Relaxed surfaces of ZrAs2 (P4/nmm)

Miller indices refer to the conventional cell with roughly a = 3.8 Å, c = 8.1 Å. A slab's termination, or an adsorbate's site, needn't be the most stable one. Unless it was free, the lattice is the bulk crystal's, which may come from another functional.

A (001) slab (4 As and 2 Zr atoms), relaxed in RPBE:
6
Lattice="3.7967 0 0 0 3.7967 0 0 0 21.3146" pbc="T T F"
As 2.847 2.847 7.546
Zr 0.949 0.949 8.475
As 2.847 0.949 10.657
As 0.949 2.847 10.657
Zr 2.847 2.847 12.84
As 0.949 0.949 13.769

A (001) slab with CO added as an adsorbate (8 As, 1 C, 1 O and 4 Zr atoms), relaxed in RPBE with the first 8 atoms held:
14
Lattice="3.7967 3.7967 0 -3.7967 3.7967 0 0 0 21.3146" pbc="T T F"
As -0.949 2.847 6.296
As 2.847 2.847 6.296
Zr 0.949 0.949 7.225
Zr 0.949 4.746 7.225
As -0.949 0.949 9.407
As -2.847 2.847 9.407
As 0.949 2.847 9.407
As -0.949 4.746 9.407
Zr -0.949 2.848 11.567
Zr 2.847 2.847 11.624
As 0.948 0.949 12.498
As 0.95 4.746 12.498
C 2.847 2.847 13.966
O 2.847 2.847 15.116
